Relaxed structures from a DFT study of an O vacancy near the interface of amorphous HfO2 on amorphous InGa3Zn2O8

They can include metastable forms and reference structures, such as a clean host or a free molecule. Learned potentials proposed many of the starting structures, and made any amorphous part.

A periodic cell (Ga30Hf40In10O159Zn20, charge +1, net moment 1 μB), relaxed in r2SCAN:
259
Lattice="11 0 0 0 11 0 0 0 25.96" pbc="T T T"
O 6.262 8.399 0.004
Ga 0.855 4.862 0.177
O 0.616 1.357 0.394
Ga 1.802 9.363 0.548
O 4.493 5.745 0.748
O 4.293 10.989 0.673
O 0.501 8.078 0.842
O 3.435 8.456 0.93
Zn 4.755 1.898 0.966
O 10.256 5.845 0.954
In 9.736 2.446 1.101
O 7.685 9.974 1.306
Zn 7.269 0.849 1.718
O 1.807 5.516 1.682
O 7.161 5.843 1.679
Zn 7.059 7.968 1.772
In 9.775 9.816 1.813
O 1.034 10.376 1.932
Zn 5.674 4.579 2.045
Ga 1.393 1.297 2.131
Ga 4.507 9.76 2.102
O 3.139 2.047 2.163
O 6.195 2.62 2.152
Ga 0.488 6.776 2.277
O 8.995 7.791 2.324
O 0.577 3.035 2.437
O 9.331 0.866 2.488
Ga 8.866 5.633 2.504
In 3.457 6.768 2.467
O 8.925 3.739 2.588
Zn 2.571 3.852 2.721
O 5.253 8.06 2.873
O 5.774 0.043 3.012
O 1.689 7.839 3.193
O 4.221 4.862 3.391
O 3.329 10.172 3.469
Zn 4.039 1.018 3.648
Zn 7.532 2.902 3.588
O 10.533 5.832 3.58
Ga 1.483 9.654 3.713
Ga 0.103 4.088 3.917
O 10.329 9.618 3.97
O 1.158 0.749 4.062
O 8.07 6.093 4.244
In 10.079 0.789 4.513
In 9.078 7.932 4.481
Ga 6.727 10.61 4.506
O 1.831 4.394 4.59
Ga 5.495 7.771 4.729
O 3.542 6.925 4.831
O 7.1 8.848 4.762
O 8.024 0.916 4.966
O 10.241 3.007 5.136
O 6.654 3.547 5.129
O 3.633 2.019 5.212
Ga 3.467 5.053 5.155
Ga 7.29 5.182 5.588
O 1.688 9.389 5.607
O 5.85 6.302 5.809
O 5.83 0.292 5.985
In 1.939 1.058 6.003
Zn 5.201 2.587 5.999
Ga 2.811 8.05 6.088
O 4.618 8.677 6.347
O 9.839 7.803 6.424
O 10.777 0.225 6.538
Zn 0.064 9.248 6.684
Ga 7.538 1.095 6.795
Ga 10.538 3.255 6.929
O 3.516 4.733 7.01
Ga 4.762 10.348 7.134
O 8.239 5.173 7.209
O 1.125 2.409 7.336
O 6.344 2.321 7.546
Zn 5.589 7.214 7.463
O 3.068 10.998 7.47
O 9.106 2.221 7.599
Zn 1.713 5.381 7.639
O 2.093 7.348 7.632
Ga 9.001 6.819 7.728
O 8.319 10.697 7.792
O 10.907 4.782 7.926
O 7.381 7.734 8.086
Ga 9.965 0.501 8.228
In 7.729 3.618 8.63
O 5.78 10.399 8.636
O 0.387 9.8 8.709
Ga 4.193 4.648 8.887
Ga 7.425 9.419 8.854
O 4.598 6.684 8.977
Ga 2.19 10.35 8.973
Zn 1.823 2.593 9.062
Zn 5.489 1.525 9.164
O 3.797 2.802 9.21
O 10.042 6.874 9.27
Ga 2.83 7.344 9.427
O 6.002 4.552 9.508
O 3.44 9.159 9.601
O 2.504 5.428 9.655
Ga 10.497 5.098 9.846
O 9.879 0.916 10.046
Ga 10.705 8.533 10.021
O 1.961 0.804 10.079
O 7.171 2.09 10.068
O 8.938 9.217 10.139
O 8.943 4.152 10.342
In 6.387 6.544 10.286
O 0.739 3.472 10.404
O 6.461 8.788 10.473
O 1.36 7.809 10.593
Ga 4.874 9.816 10.672
O 4.97 0.636 10.807
Ga 8.292 1.008 11.014
Zn 0.433 0.367 11.139
In 3.475 1.884 11.278
Ga 1.836 4.791 11.444
Zn 7.242 3.571 11.486
O 0.039 5.473 11.633
O 3.482 3.914 11.73
Ga 7.931 9.003 11.689
O 5.016 6.623 11.873
O 0.079 9.56 11.874
In 10.216 3.182 12.063
O 7.679 10.745 12.233
O 4.627 9.351 12.417
O 8.308 2.164 12.497
Ga 1.173 8.031 12.489
Ga 4.661 5.008 12.551
O 10.948 1.29 12.772
O 6.219 4.126 12.937
O 2.171 6.324 12.851
O 2.812 0.879 12.955
O 7.689 7.838 13.021
O 1.233 3.673 13.186
Zn 5.735 7.951 13.173
O 10.665 7.464 13.502
Zn 10.414 10.382 13.491
Zn 3.533 10.171 13.661
O 9.688 4.259 13.8
Hf 0.252 5.553 13.827
Hf 7.395 0.863 14.113
Hf 1.515 1.902 14.075
O 2.152 8.632 14.053
O 4.307 5.212 14.405
Zn 8.943 7.428 14.494
O 5.697 2.048 14.695
Hf 3.198 6.915 14.719
O 8.938 10.71 14.7
O 4.969 7.925 14.943
Hf 5.809 4.043 15.035
O 0.595 10.887 15.045
O 8.427 2.163 15.34
O 1.66 5.643 15.346
O 6.145 10.63 15.253
O 2.954 2.398 15.476
O 7.377 5.102 15.587
O 10.095 5.959 15.619
O 3.356 10.541 15.551
O 0.284 2.32 15.665
Hf 9.194 4.093 15.827
O 7.977 8.002 16.04
Hf 9.934 0.883 16.093
Hf 4.581 1.016 16.11
Hf 1.581 9.475 16.145
Hf 6.162 8.885 16.428
O 2.708 7.673 16.594
O 0.019 8.129 16.683
O 5.43 3.947 17.008
Hf 1.806 3.018 17.125
O 10.967 4.144 17.093
Hf 0.705 6.225 17.071
O 5.495 7.188 17.531
O 10.138 10.4 17.461
O 5.937 1.208 17.597
O 8.443 4.271 17.713
Hf 9.147 8.509 17.699
Hf 6.848 5.619 17.799
O 9.505 1.844 17.868
O 3.494 1.906 17.87
O 4.951 9.71 17.946
O 7.5 9.701 17.893
O 2.161 10.097 17.884
O 2.2 4.838 18.003
Hf 3.688 8.084 18.439
O 1.037 1.771 18.492
O 8.253 6.863 18.62
Hf 5.271 2.849 18.793
Hf 10.048 3.656 18.914
O 10.758 5.785 18.906
O 1.658 7.523 18.977
Hf 10.059 0.414 19.233
Hf 6.398 10.942 19.21
Hf 2.667 0.516 19.3
O 6.079 4.769 19.417
O 10.134 8.47 19.515
O 3.84 6.462 19.666
O 6.908 2.103 19.785
Hf 1.775 5.627 19.914
O 4.617 0.943 19.976
O 3.244 9.429 20.089
O 8.35 10.818 20.11
O 0.769 10.804 20.16
O 0.731 3.898 20.31
O 8.849 4.548 20.268
O 9.865 2.082 20.438
O 4.181 3.453 20.425
Hf 9.46 6.528 20.428
Hf 0.967 8.787 20.501
O 6.125 9.762 20.926
O 2.351 1.616 21.114
Hf 4.73 5.335 21.178
Hf 7.589 3.273 21.273
O 0.397 6.81 21.26
O 8.038 7.701 21.295
Hf 0.547 2.289 21.531
O 2.648 5.607 21.74
Hf 8.087 9.645 21.798
Hf 4.357 9.059 21.865
O 10.254 9.483 21.922
Hf 4.198 2.019 21.991
O 6.626 4.917 21.98
O 5.279 7.194 22.011
O 2.27 8.455 22.149
O 6.214 2.155 22.497
O 9.131 5.745 22.477
O 4.218 10.977 22.523
O 8.702 2.815 22.907
O 4.224 3.979 22.894
Hf 7.227 6.695 22.938
O 0.477 3.481 23.123
Hf 1.617 6.778 23.071
O 0.422 0.94 23.231
O 7.165 8.727 23.47
O 8.652 10.773 23.487
Hf 10.644 10.16 23.731
Hf 9.66 4.378 23.841
O 3.162 1.729 24.023
O 0.32 8.219 23.971
O 4.258 8.933 24.02
Hf 7.104 2.213 24.395
O 3.082 6.365 24.408
O 0.293 5.802 24.508
O 5.768 5.972 24.461
Hf 3.922 10.874 24.561
O 6.069 0.326 24.691
Hf 1.262 2.184 24.669
O 8.441 6.65 24.738
Hf 4.126 4.485 24.775
O 8.016 3.963 25.008
O 1.921 10.318 24.963
Hf 7.48 9.954 25.138
O 5.42 3.018 25.402
Hf 10.175 7.369 25.395
Hf 4.612 7.462 25.356
O 10.656 3.51 25.525
O 2.315 3.832 25.473
O 9.59 9.432 25.502
Zn 7.195 5.504 25.78
O 8.199 1.33 25.904

A periodic cell (Ga30Hf40In10O159Zn20), relaxed in r2SCAN:
259
Lattice="11 0 0 0 11 0 0 0 25.96" pbc="T T T"
Ga 0.827 4.872 0.156
O 0.605 1.343 0.374
Ga 1.795 9.35 0.539
O 4.488 5.758 0.694
O 4.271 10.993 0.662
O 0.553 8.013 0.774
O 10.219 5.833 0.938
O 3.445 8.47 0.912
Zn 4.728 1.897 0.983
In 9.7 2.463 1.107
O 7.648 10.001 1.308
O 1.79 5.521 1.641
Zn 7.248 0.882 1.72
O 7.145 5.862 1.67
Zn 7.038 7.995 1.796
In 9.739 9.844 1.823
O 0.992 10.349 1.91
Zn 5.685 4.577 2.025
Ga 1.363 1.277 2.126
O 6.185 2.625 2.142
Ga 4.485 9.786 2.119
O 3.108 2.034 2.171
Ga 0.463 6.767 2.252
O 8.998 7.812 2.288
O 0.515 3.014 2.396
In 3.449 6.802 2.429
O 9.31 0.874 2.48
Ga 8.829 5.61 2.515
O 8.859 3.72 2.626
Zn 2.533 3.855 2.616
O 5.242 8.09 2.874
O 5.738 0.07 3.005
O 1.658 7.84 3.154
O 4.194 4.885 3.271
O 3.283 10.197 3.46
O 10.5 5.83 3.55
Zn 4.046 1.048 3.703
Zn 7.448 2.893 3.676
Ga 1.446 9.642 3.713
Ga 0.067 4.083 3.878
O 1.112 0.741 4.045
O 10.293 9.64 3.966
O 8.045 6.095 4.24
In 10.039 0.823 4.523
O 1.808 4.392 4.452
In 9.06 7.935 4.456
Ga 6.726 10.645 4.482
O 7.109 8.883 4.675
O 3.549 6.951 4.761
Ga 5.497 7.81 4.763
O 7.97 1.032 4.913
Ga 3.427 5.082 4.994
O 10.257 3.045 5.156
O 6.526 3.613 5.165
O 3.659 1.944 5.299
Ga 7.264 5.205 5.613
O 1.631 9.305 5.591
O 5.88 6.38 5.857
O 5.854 0.249 5.982
In 1.919 1.043 5.981
Ga 2.809 8.015 6.082
Zn 4.904 3.017 6.285
O 9.79 7.809 6.391
O 4.601 8.653 6.36
O 10.733 0.238 6.523
Ga 7.394 1.197 6.744
O 3.652 4.57 6.729
Zn 0.003 9.255 6.669
Ga 10.559 3.328 6.95
Ga 4.73 10.349 7.086
O 1.119 2.397 7.323
O 8.204 5.232 7.265
O 3.01 10.908 7.398
O 9.098 2.31 7.554
O 6.285 2.433 7.569
Zn 2.008 5.173 7.641
Zn 5.537 7.105 7.595
O 2.244 7.187 7.618
Ga 8.835 6.964 7.716
O 8.232 10.835 7.78
O 7.287 7.964 7.912
O 0.117 4.761 8.001
Ga 9.886 0.619 8.171
O 0.412 9.701 8.622
O 5.664 10.513 8.631
In 7.738 3.609 8.693
Ga 7.336 9.55 8.844
Ga 2.2 10.183 8.898
Zn 1.854 2.48 9.014
O 4.658 6.437 9.128
Zn 5.474 1.493 9.186
O 3.839 2.796 9.17
O 9.989 6.998 9.191
Ga 2.871 7.246 9.444
Ga 4.289 4.573 9.601
O 3.497 9.046 9.557
Ga 10.461 5.299 9.727
O 2.451 5.363 9.711
O 2.037 0.615 9.991
O 9.986 0.954 10.008
O 7.256 1.888 9.984
O 6.14 4.338 9.974
Ga 10.698 8.61 9.994
O 8.944 9.335 10.113
O 9.211 4.01 10.159
In 6.813 6.47 10.476
O 6.456 8.975 10.467
O 1.325 7.786 10.564
Ga 4.832 9.878 10.681
O 1.35 2.98 10.806
O 4.923 0.711 10.911
Ga 8.399 0.917 10.999
Zn 0.535 0.438 11.14
In 3.313 1.906 11.245
Zn 6.901 3.234 11.493
Ga 1.933 4.694 11.509
O 0.102 5.228 11.496
O 3.77 4.064 11.552
Ga 7.934 8.992 11.645
In 10.185 3.187 11.94
O 5.198 6.665 11.907
O 0.118 9.613 11.869
O 7.798 10.728 12.291
O 8.286 2.16 12.443
Ga 1.172 8.047 12.45
O 4.519 9.334 12.399
Ga 4.822 5.1 12.63
O 10.949 1.358 12.783
O 2.174 6.338 12.82
O 2.791 0.902 12.983
O 6.266 4.065 13.063
O 7.695 7.942 13.08
Zn 5.743 8.054 13.179
O 1.46 3.777 13.291
O 10.635 7.381 13.345
Zn 10.4 10.447 13.459
Zn 3.479 10.195 13.652
O 9.812 4.172 13.789
Hf 0.3 5.534 13.813
Hf 7.42 0.856 14.118
Hf 1.532 1.968 14.075
O 2.105 8.625 14.06
O 4.293 5.22 14.433
Zn 8.979 7.466 14.473
Hf 3.197 6.947 14.705
O 8.945 10.711 14.735
O 5.712 2.018 14.752
O 4.965 7.941 14.952
O 0.568 10.854 15.045
Hf 5.759 4.01 15.092
O 8.466 2.174 15.329
O 1.661 5.692 15.344
O 6.159 10.611 15.255
O 3.003 2.397 15.502
O 3.347 10.521 15.549
O 7.34 5.09 15.604
O 10.089 5.975 15.563
O 0.365 2.266 15.719
Hf 9.164 4.128 15.789
O 7.994 8.001 16.042
Hf 9.952 0.881 16.105
Hf 4.582 0.976 16.133
Hf 1.572 9.481 16.144
Hf 6.175 8.872 16.423
O 2.717 7.686 16.595
O 0.008 8.124 16.678
Hf 1.821 3.007 17.138
O 5.415 3.956 17.072
O 10.957 4.152 17.052
Hf 0.696 6.225 17.063
O 5.503 7.182 17.542
O 10.133 10.401 17.481
O 5.94 1.204 17.617
O 8.448 4.269 17.699
Hf 9.144 8.513 17.703
Hf 6.843 5.604 17.823
O 9.505 1.839 17.881
O 3.49 1.891 17.892
O 4.944 9.714 17.929
O 7.494 9.693 17.908
O 2.144 10.123 17.885
O 2.188 4.844 17.995
Hf 3.692 8.081 18.431
O 1.03 1.798 18.529
O 8.251 6.86 18.622
Hf 5.264 2.836 18.822
Hf 10.051 3.655 18.892
O 10.754 5.785 18.892
O 1.659 7.527 18.97
Hf 10.055 0.419 19.25
Hf 6.397 10.938 19.22
Hf 2.658 0.518 19.316
O 6.09 4.756 19.454
O 10.135 8.466 19.517
O 3.838 6.453 19.66
O 6.908 2.093 19.8
Hf 1.774 5.633 19.908
O 4.611 0.941 19.992
O 3.242 9.425 20.084
O 8.346 10.818 20.116
O 8.843 4.541 20.241
O 0.767 10.802 20.165
O 0.722 3.915 20.31
O 4.161 3.457 20.432
Hf 9.458 6.522 20.419
O 9.853 2.091 20.45
Hf 0.965 8.787 20.496
O 6.122 9.765 20.939
O 2.337 1.627 21.125
Hf 4.721 5.334 21.19
O 0.396 6.813 21.249
Hf 7.591 3.281 21.273
O 8.04 7.707 21.284
Hf 0.535 2.315 21.535
O 2.639 5.614 21.738
Hf 8.092 9.646 21.806
Hf 4.35 9.066 21.863
O 10.249 9.501 21.918
Hf 4.183 2.025 22.005
O 6.619 4.916 21.99
O 5.277 7.201 21.998
O 2.26 8.461 22.15
O 9.128 5.732 22.434
O 6.2 2.161 22.494
O 4.197 10.982 22.519
O 8.676 2.837 22.926
O 4.214 3.989 22.899
Hf 7.229 6.694 22.919
O 0.445 3.5 23.126
Hf 1.603 6.782 23.069
O 0.411 0.949 23.224
O 7.194 8.717 23.481
O 8.653 10.778 23.493
Hf 10.641 10.167 23.735
Hf 9.618 4.411 23.866
O 0.278 8.213 23.946
O 3.14 1.73 24.02
O 4.264 8.944 24.007
Hf 7.078 2.219 24.398
O 5.771 5.983 24.434
O 3.077 6.383 24.39
O 0.28 5.807 24.498
Hf 3.898 10.878 24.559
O 6.048 0.327 24.676
Hf 1.236 2.196 24.666
O 8.466 6.56 24.693
Hf 4.111 4.501 24.785
O 1.903 10.293 24.942
O 7.995 3.944 25.051
Hf 7.47 9.975 25.147
Hf 4.626 7.472 25.339
O 5.391 3.018 25.404
Hf 10.155 7.377 25.395
O 10.635 3.506 25.521
O 2.299 3.838 25.465
O 9.58 9.429 25.516
Zn 7.17 5.512 25.774
O 8.183 1.312 25.886
O 6.289 8.385 25.947

A periodic cell (Ga30Hf40In10O159Zn20, charge +1, net moment 1 μB), relaxed in r2SCAN:
259
Lattice="11 0 0 0 11 0 0 0 25.96" pbc="T T T"
O 6.277 8.391 0.006
Ga 0.861 4.842 0.191
O 0.625 1.329 0.386
Ga 1.804 9.358 0.555
O 4.51 5.733 0.735
O 4.279 10.981 0.668
O 0.494 8.082 0.845
O 3.437 8.45 0.913
Zn 4.765 1.882 0.982
O 10.268 5.834 0.954
In 9.735 2.427 1.091
O 7.695 9.955 1.32
Zn 7.279 0.842 1.713
O 1.823 5.506 1.68
O 7.173 5.851 1.706
Zn 7.073 7.961 1.776
In 9.786 9.798 1.822
O 1.046 10.367 1.951
Ga 1.404 1.287 2.132
O 6.215 2.611 2.138
Zn 5.698 4.566 2.065
Ga 4.493 9.763 2.095
O 3.157 2.02 2.184
Ga 0.503 6.774 2.274
O 9.017 7.774 2.34
O 0.59 3.025 2.391
O 9.337 0.848 2.473
Ga 8.893 5.606 2.518
In 3.463 6.756 2.454
O 8.904 3.717 2.557
Zn 2.617 3.834 2.697
O 5.225 8.066 2.858
O 5.77 0.047 2.991
O 1.711 7.846 3.166
O 4.232 4.885 3.376
O 3.348 10.153 3.496
Zn 7.544 2.869 3.608
O 10.586 5.797 3.568
Zn 4.056 1.004 3.701
Ga 1.507 9.654 3.737
Ga 0.151 4.064 3.886
O 10.305 9.626 3.994
O 1.172 0.749 4.079
O 8.17 6.036 4.284
In 10.082 0.785 4.498
In 9.052 7.936 4.489
Ga 6.741 10.628 4.472
O 1.886 4.253 4.578
Ga 5.44 7.859 4.707
O 7.091 8.864 4.71
O 8.021 0.942 4.949
O 3.47 6.881 4.879
O 10.225 2.959 5.037
O 6.612 3.527 5.109
Ga 3.459 5.031 5.158
O 3.692 1.955 5.275
Ga 7.211 5.17 5.535
O 1.617 9.313 5.606
O 5.891 6.414 5.717
O 5.873 0.207 5.997
In 1.907 1.24 6.018
Ga 2.746 8.005 6.118
Zn 5.064 2.892 6.169
O 4.562 8.668 6.351
O 9.715 7.886 6.471
O 10.809 0.314 6.563
Zn -0.001 9.306 6.67
Ga 7.45 1.085 6.763
Ga 10.435 3.377 6.803
O 4.071 4.52 6.847
Ga 4.732 10.354 7.12
O 1.053 2.647 7.317
O 10.531 5.124 7.327
O 7.942 5.163 7.258
O 3.034 0.014 7.41
Zn 5.625 7.206 7.402
O 6.304 2.295 7.578
O 9.084 2.294 7.586
Ga 9.137 6.569 7.612
O 2.03 7.402 7.709
O 8.305 10.729 7.798
Ga 9.925 0.606 8.207
Zn 0.964 5.83 8.257
O 7.389 7.587 8.266
O 5.763 10.326 8.639
In 7.676 3.594 8.657
O 0.379 9.807 8.67
Ga 4.188 4.657 8.773
Ga 7.445 9.382 8.825
O 4.551 6.651 8.901
Ga 2.184 10.338 8.902
Zn 1.753 2.66 9.029
Zn 5.434 1.547 9.171
O 3.757 2.862 9.156
O 10.148 6.898 9.248
Ga 2.85 7.379 9.441
O 6.002 4.605 9.578
O 2.376 5.449 9.597
O 3.437 9.169 9.592
O 1.929 0.783 9.97
O 9.886 0.963 10.045
Ga 10.741 8.675 10.032
O 7.145 2.07 10.096
In 6.367 6.616 10.148
O 8.936 9.236 10.146
O 8.807 4.187 10.465
O 6.466 8.778 10.489
O 1.345 7.812 10.6
Ga 4.876 9.868 10.636
Ga 9.495 5.886 10.702
O 4.822 0.69 10.753
O 1.106 3.163 10.762
Ga 8.304 1.007 11.02
Zn 0.481 0.457 11.148
In 3.306 1.985 11.211
Ga 1.837 4.815 11.418
Zn 7.19 3.49 11.551
O 3.53 4.012 11.695
O 10.94 5.34 11.697
Ga 7.925 9.034 11.698
O 5.15 6.636 11.83
O 0.094 9.606 11.848
In 10.285 3.168 12.072
O 7.63 10.764 12.226
O 4.635 9.375 12.384
O 8.361 2.144 12.512
Ga 4.727 5.042 12.528
Ga 1.17 8.045 12.488
O 10.989 1.297 12.825
O 2.124 6.314 12.805
O 2.825 0.922 12.93
O 6.237 4.125 12.998
O 7.715 7.846 13.014
Zn 5.751 7.99 13.158
O 1.27 3.72 13.346
O 10.636 7.433 13.421
Zn 10.428 10.416 13.481
Zn 3.538 10.216 13.619
O 9.7 4.234 13.831
Hf 0.266 5.534 13.891
O 2.164 8.634 14.019
Hf 7.415 0.882 14.131
Hf 1.581 1.93 14.117
O 4.299 5.261 14.366
Zn 8.976 7.482 14.503
O 5.732 2.058 14.738
Hf 3.207 6.953 14.713
O 8.938 10.708 14.694
O 4.988 7.942 14.924
O 0.567 10.816 15.049
Hf 5.736 4.052 15.073
O 6.155 10.635 15.262
O 8.476 2.164 15.357
O 1.68 5.709 15.371
O 3.042 2.452 15.498
O 3.341 10.574 15.514
O 7.324 5.103 15.614
O 10.082 5.982 15.628
O 0.413 2.203 15.765
Hf 9.137 4.126 15.832
O 7.993 8.024 16.038
Hf 9.954 0.863 16.108
Hf 4.6 1.006 16.132
Hf 1.601 9.48 16.157
Hf 6.17 8.889 16.433
O 2.76 7.714 16.59
O 0.032 8.132 16.695
O 5.399 3.956 17.048
O 10.959 4.137 17.054
Hf 0.698 6.225 17.097
Hf 1.833 3.007 17.16
O 5.503 7.192 17.537
O 10.112 10.396 17.49
O 5.954 1.209 17.617
O 8.431 4.263 17.731
Hf 9.149 8.506 17.716
Hf 6.838 5.613 17.831
O 9.528 1.84 17.882
O 3.499 1.882 17.89
O 4.939 9.722 17.926
O 7.489 9.681 17.917
O 2.141 10.144 17.883
O 2.191 4.841 18.012
Hf 3.704 8.077 18.449
O 1.047 1.814 18.571
O 8.252 6.856 18.626
Hf 5.275 2.838 18.822
Hf 10.062 3.652 18.909
O 10.755 5.772 18.906
O 1.666 7.516 18.966
Hf 6.406 10.94 19.229
Hf 10.063 0.421 19.258
Hf 2.669 0.519 19.33
O 6.08 4.759 19.448
O 10.142 8.45 19.524
O 3.85 6.457 19.679
O 6.918 2.092 19.802
Hf 1.785 5.626 19.93
O 4.625 0.939 19.994
O 3.247 9.424 20.085
O 8.357 10.81 20.122
O 0.771 10.794 20.175
O 0.727 3.913 20.33
O 8.854 4.539 20.264
O 4.173 3.445 20.438
Hf 9.466 6.513 20.44
O 9.855 2.089 20.46
Hf 0.971 8.778 20.507
O 6.131 9.749 20.934
O 2.354 1.612 21.142
Hf 4.741 5.322 21.2
Hf 7.614 3.259 21.286
O 0.411 6.8 21.259
O 8.043 7.686 21.298
Hf 0.549 2.299 21.541
O 2.658 5.597 21.752
Hf 8.098 9.629 21.808
Hf 4.362 9.047 21.87
O 10.263 9.469 21.927
Hf 4.204 2.013 22.011
O 6.64 4.901 21.994
O 5.291 7.183 22.02
O 2.278 8.442 22.148
O 6.223 2.143 22.502
O 9.147 5.732 22.471
O 4.218 10.964 22.522
O 8.705 2.815 22.933
O 4.238 3.974 22.907
Hf 7.24 6.678 22.945
O 0.476 3.482 23.134
Hf 1.626 6.766 23.083
O 0.422 0.935 23.232
O 7.197 8.706 23.487
O 8.662 10.764 23.487
Hf 10.654 10.151 23.738
Hf 9.653 4.384 23.87
O 3.166 1.716 24.024
O 0.323 8.204 23.969
O 4.271 8.922 24.015
Hf 7.102 2.199 24.404
O 3.095 6.358 24.41
O 0.309 5.791 24.519
O 5.788 5.963 24.466
Hf 3.92 10.861 24.56
O 6.064 0.31 24.689
Hf 1.264 2.175 24.671
O 8.468 6.583 24.736
Hf 4.136 4.477 24.795
O 1.917 10.296 24.957
O 8.022 3.933 25.05
Hf 7.491 9.955 25.149
O 5.42 3 25.405
Hf 10.183 7.356 25.397
Hf 4.628 7.454 25.354
O 10.666 3.494 25.528
O 2.325 3.817 25.483
O 9.593 9.415 25.501
Zn 7.196 5.483 25.806
O 8.203 1.281 25.888
